Relaxed structures: I4/mmm Ca4P2O(001) on P21/c TaON(11-1)

4 cells of Ca4P2O(001) on 2 of TaON(11-1), with [1-10] along [101]; the film is strained by +3.7% and −0.4% in the plane and −0.6% along its normal. The learned potential PET-MAD placed the film on the substrate, for up to three pairs of terminations. DFT then relaxed up to 6 Å on each side of the interface, with the rest of the substrate held and the rest of the film rigid, and the same atoms of each slab alone.

The interface (48 Ca, 48 N, 60 O, 24 P and 48 Ta atoms), relaxed in r2SCAN+rVV10:
228
Lattice="6.5438 0 0 -0.3362 12.6887 0 0 0 53.76" pbc="T T F"
O 4.089 2.143 7.193
O 0.649 8.487 7.193
N 1.186 1.317 7.49
N 5.754 4.385 7.535
N 4.29 7.661 7.49
N 2.314 10.729 7.535
O 5.665 0.135 7.949
O 2.225 6.479 7.949
Ta 5.869 2.36 7.959
Ta 2.429 8.705 7.959
O 2.901 4.214 8.241
Ta 4.271 5.789 8.202
O 6.005 10.558 8.241
Ta 0.831 12.133 8.202
Ta 2.66 2.187 8.537
Ta 0.931 5.063 8.506
Ta 5.764 8.532 8.537
Ta 4.035 11.407 8.506
N 3.007 0.143 8.972
N 6.111 6.487 8.972
N 0.81 3.153 9.209
N 3.914 9.498 9.209
O 4.774 2.341 9.558
O 1.334 8.686 9.558
O 3.967 6.031 10.133
O 0.528 12.375 10.133
N 1.282 5.365 10.523
N 4.386 11.709 10.523
N 2.562 2.02 10.708
N 5.666 8.365 10.708
Ta 5.969 6.264 11.013
Ta 2.529 12.609 11.013
O 5.7 4.272 11.223
O 2.26 10.617 11.223
Ta 1.175 3.397 11.254
Ta 4.279 9.741 11.254
Ta 4.399 2.723 11.48
Ta 0.959 9.067 11.48
O 6.407 1.862 11.565
O 2.967 8.206 11.565
Ta 2.67 6.247 11.752
Ta 5.774 12.591 11.752
N 3.019 4.136 12.008
N 6.123 10.48 12.008
N 4.255 0.787 12.236
N 0.815 7.132 12.236
O 1.554 0.071 12.567
O 4.658 6.415 12.567
O 0.877 3.72 13.24
O 3.981 10.065 13.24
N 4.733 3.007 13.574
N 1.293 9.351 13.574
N 2.523 6.002 13.804
N 5.626 12.346 13.804
Ta 2.867 3.895 14.061
Ta 5.971 10.239 14.061
Ta 4.587 1.079 14.335
O 2.597 1.918 14.292
Ta 1.147 7.424 14.335
O 5.701 8.262 14.292
Ta 1.284 0.358 14.537
Ta 4.388 6.702 14.537
O 6.378 5.863 14.58
O 2.938 12.207 14.58
Ta 6.108 3.886 14.811
Ta 2.668 10.23 14.811
N 6.453 1.779 15.068
N 3.013 8.124 15.068
N 4.243 4.774 15.298
N 0.803 11.119 15.298
O 1.554 4.061 15.632
O 4.658 10.405 15.632
O 4.317 1.366 16.305
O 0.877 7.71 16.305
N 1.629 0.652 16.639
N 4.733 6.997 16.639
N 5.963 3.648 16.869
N 2.523 9.992 16.869
Ta 6.307 1.541 17.126
Ta 2.867 7.885 17.126
Ta 4.587 5.069 17.4
O 2.597 5.908 17.357
Ta 1.147 11.414 17.4
O 5.701 12.252 17.357
O 3.274 3.509 17.645
Ta 1.284 4.348 17.602
O -0.166 9.853 17.645
Ta 4.388 10.692 17.602
Ta 3.004 1.532 17.876
Ta 6.108 7.876 17.876
N -0.091 5.769 18.133
N 3.013 12.114 18.133
N 1.139 2.42 18.363
N 4.243 8.765 18.363
O 4.994 1.707 18.697
O 1.554 8.051 18.697
O 4.317 5.356 19.37
O 0.877 11.701 19.37
N 1.612 4.639 19.677
N 4.732 11.001 19.73
N 2.854 1.268 19.932
N 5.963 7.651 19.94
Ta 6.303 5.533 20.158
Ta 2.864 11.873 20.212
Ta 1.469 2.704 20.43
O 6.005 3.565 20.394
O 2.601 9.906 20.425
Ta 4.582 9.063 20.512
O 0.16 1.15 20.711
Ta 4.695 2.005 20.669
O 3.268 7.499 20.681
Ta 1.297 8.355 20.685
Ta 2.985 5.516 20.894
Ta 6.131 11.863 20.96
N 3.306 3.401 21.168
N -0.078 9.773 21.209
N 1.141 6.406 21.392
N 4.587 0.056 21.475
O 4.971 5.768 21.718
O 1.579 12.047 21.844
O 1.132 3.036 22.362
O 4.317 9.295 22.478
N 4.997 2.325 22.735
N 1.672 8.555 22.778
N 2.842 5.247 22.902
N 5.975 11.646 23.031
Ta 3.125 3.202 23.286
Ta -0.172 9.55 23.27
Ta 1.479 6.681 23.418
Ta 4.921 0.379 23.479
O 2.864 1.202 23.517
O 0.137 5.171 23.631
Ta 4.715 5.953 23.631
O 6.122 7.517 23.753
Ta 1.215 12.33 23.836
Ta 6.408 3.198 23.887
Ta 3.169 9.23 24.334
N 0.091 1.156 24.375
N 4.572 4.151 24.448
N 3.259 7.203 24.398
N 1.333 10.383 24.404
O 3.38 11.847 24.418
O 1.76 3.345 24.756
O 5.085 9.63 24.764
Ca 3.047 4.763 26.256
Ca 0.052 9.175 26.475
Ca 0.759 2.037 26.657
Ca 3.336 11.959 26.724
P 3.129 9.017 26.919
P 0.277 5.452 27.021
P 0.184 11.945 27.198
P 3.633 2.152 27.259
Ca 5.104 7.037 28.912
Ca 1.806 7.09 28.944
Ca 5.203 3.907 29.022
O 0.093 8.703 29.016
O 3.498 5.509 29.13
Ca 5.316 0.76 29.182
O 0.366 2.328 29.224
Ca 1.708 10.294 29.178
Ca 4.989 10.265 29.213
Ca 2.055 0.756 29.298
Ca 1.918 3.936 29.255
O 3.368 11.842 29.256
P 3.598 2.338 31.14
P 0.242 5.51 31.14
P 3.43 8.683 31.14
P 0.074 11.855 31.14
Ca 0.325 2.338 31.703
Ca 3.512 5.51 31.703
Ca 0.156 8.682 31.703
Ca 3.344 11.855 31.703
Ca 3.597 2.338 33.997
Ca 0.241 5.511 33.997
Ca 3.429 8.683 33.997
Ca 0.073 11.855 33.997
P 0.323 2.338 34.56
P 3.51 5.51 34.56
P 0.154 8.682 34.56
P 3.342 11.854 34.56
Ca 2.003 0.752 36.579
Ca 5.274 0.752 36.58
O 3.597 2.339 36.58
Ca 1.919 3.925 36.58
Ca 5.191 3.925 36.579
O 0.241 5.512 36.58
Ca 1.835 7.097 36.579
Ca 5.106 7.097 36.58
O 3.429 8.684 36.58
Ca 1.75 10.269 36.58
Ca 5.023 10.269 36.579
O 0.073 11.856 36.58
P 0.326 2.338 38.6
P 3.514 5.51 38.6
P 0.158 8.683 38.6
P 3.345 11.855 38.6
Ca 3.596 2.338 39.163
Ca 0.24 5.51 39.163
Ca 3.428 8.682 39.163
Ca 0.072 11.855 39.163
Ca 0.325 2.338 41.457
Ca 3.513 5.511 41.457
Ca 0.157 8.683 41.457
Ca 3.344 11.855 41.457
P 3.594 2.338 42.02
P 0.239 5.51 42.02
P 3.426 8.682 42.02
P 0.071 11.854 42.02
Ca 5.275 0.748 44.05
Ca 1.919 3.92 44.05
Ca 5.107 7.093 44.05
Ca 1.751 10.265 44.05
Ca 2 0.749 44.06
O 0.325 2.337 44.098
Ca 5.188 3.921 44.06
O 3.513 5.509 44.098
Ca 1.832 7.093 44.06
O 0.157 8.681 44.098
Ca 5.02 10.265 44.06
O 3.345 11.853 44.098
P 3.593 2.333 46.094
P 0.237 5.505 46.094
P 3.425 8.677 46.094
P 0.069 11.849 46.094
Ca 0.328 2.346 46.536
Ca 3.516 5.518 46.536
Ca 0.16 8.69 46.536
Ca 3.347 11.862 46.536

The strained slab of I4/mmm Ca4P2O(001) alone (48 Ca, 12 O and 24 P atoms), relaxed in r2SCAN+rVV10:
84
Lattice="6.5438 0 0 -0.3362 12.6887 0 0 0 33.6" pbc="T T F"
Ca 0.407 2.322 6.865
Ca 3.396 5.536 6.864
Ca 0.276 8.664 6.863
Ca 3.232 11.883 6.864
P 3.554 2.332 7.301
P 0.281 5.513 7.304
P 3.373 8.677 7.302
P 0.111 11.858 7.304
Ca 5.284 0.738 9.312
O 0.319 2.338 9.278
Ca 5.171 3.912 9.288
O 3.507 5.512 9.279
Ca 5.116 7.083 9.303
O 0.152 8.682 9.279
Ca 5.005 10.256 9.281
O 3.339 11.856 9.278
Ca 2.009 0.765 9.358
Ca 1.9 3.936 9.357
Ca 1.841 7.108 9.365
Ca 1.733 10.281 9.361
P 3.591 2.34 11.365
P 0.235 5.512 11.365
P 3.423 8.684 11.365
P 0.067 11.857 11.365
Ca 0.318 2.34 11.927
Ca 3.506 5.512 11.927
Ca 0.15 8.684 11.927
Ca 3.338 11.856 11.927
Ca 3.59 2.34 14.222
Ca 0.234 5.512 14.222
Ca 3.422 8.684 14.222
Ca 0.066 11.857 14.222
P 0.316 2.34 14.784
P 3.504 5.512 14.784
P 0.148 8.684 14.784
P 3.336 11.856 14.784
Ca 1.997 0.754 16.804
Ca 5.268 0.754 16.805
O 3.59 2.341 16.804
Ca 1.912 3.926 16.805
Ca 5.185 3.927 16.804
O 0.235 5.513 16.804
Ca 1.829 7.099 16.804
Ca 5.1 7.098 16.805
O 3.422 8.686 16.804
Ca 1.744 10.271 16.805
Ca 5.016 10.271 16.804
O 0.066 11.858 16.804
P 0.32 2.34 18.825
P 3.507 5.512 18.825
P 0.151 8.684 18.825
P 3.339 11.857 18.825
Ca 3.59 2.34 19.387
Ca 0.234 5.512 19.387
Ca 3.422 8.684 19.387
Ca 0.066 11.856 19.387
Ca 0.318 2.34 21.681
Ca 3.506 5.512 21.681
Ca 0.15 8.684 21.681
Ca 3.338 11.857 21.681
P 3.588 2.34 22.244
P 0.232 5.512 22.244
P 3.42 8.684 22.244
P 0.064 11.856 22.244
Ca 1.994 0.751 24.285
Ca 5.269 0.75 24.274
O 0.318 2.339 24.322
Ca 1.913 3.922 24.274
Ca 5.182 3.923 24.285
O 3.506 5.511 24.322
Ca 1.826 7.095 24.285
Ca 5.101 7.094 24.274
O 0.15 8.683 24.322
Ca 1.745 10.267 24.274
Ca 5.014 10.267 24.285
O 3.338 11.855 24.322
P 3.586 2.334 26.318
P 0.231 5.507 26.318
P 3.418 8.679 26.318
P 0.062 11.851 26.318
Ca 0.321 2.348 26.76
Ca 3.509 5.52 26.76
Ca 0.153 8.692 26.76
Ca 3.341 11.864 26.76
